Relaxed surfaces of Zn3BeO4 (I-42m)

Miller indices refer to the conventional cell with roughly a = 4.4 Å, c = 8.8 Å. A slab's termination, or an adsorbate's site, needn't be the most stable one. Unless it was free, the lattice is the bulk crystal's, which may come from another functional.

A (102) slab (5 Be, 20 O and 15 Zn atoms), relaxed in RPBE:
40
Lattice="4.4746 0 0 0 12.571 0 0 0 20.5941" pbc="T T F"
O 3.279 6.288 6.972
O 3.155 9.659 7.216
Zn 2.435 1.523 7.346
O 3.521 3.064 7.286
Zn 2.431 4.623 7.295
Zn 2.429 7.931 7.31
O 3.091 12.333 7.25
Be 2.412 10.978 7.564
O 0.938 4.494 8.636
Zn 4.428 6.252 8.641
O 1.204 10.97 8.634
O 0.968 1.713 8.698
Be 4.461 3.087 8.656
Zn 4.445 9.383 8.73
Zn 4.459 12.547 8.688
O 1.193 7.803 8.898
O 3.485 3.099 10.089
Zn 2.213 4.651 10.203
O 3.17 6.411 10.25
Zn 2.23 1.507 10.297
Be 2.189 7.793 10.297
O 3.17 9.175 10.344
Zn 2.213 10.935 10.391
O 3.485 12.487 10.505
O 1.193 7.783 11.696
O 0.968 1.302 11.896
Zn 4.459 3.039 11.906
Zn 4.445 6.202 11.864
Be 4.461 12.498 11.938
O 1.204 4.616 11.961
Zn 4.428 9.334 11.953
O 0.938 11.092 11.958
Be 2.412 4.608 13.03
Zn 2.435 1.492 13.248
O 3.091 3.252 13.344
Zn 2.429 7.655 13.284
Zn 2.431 10.963 13.299
O 3.521 12.522 13.309
O 3.155 5.927 13.378
O 3.279 9.298 13.622
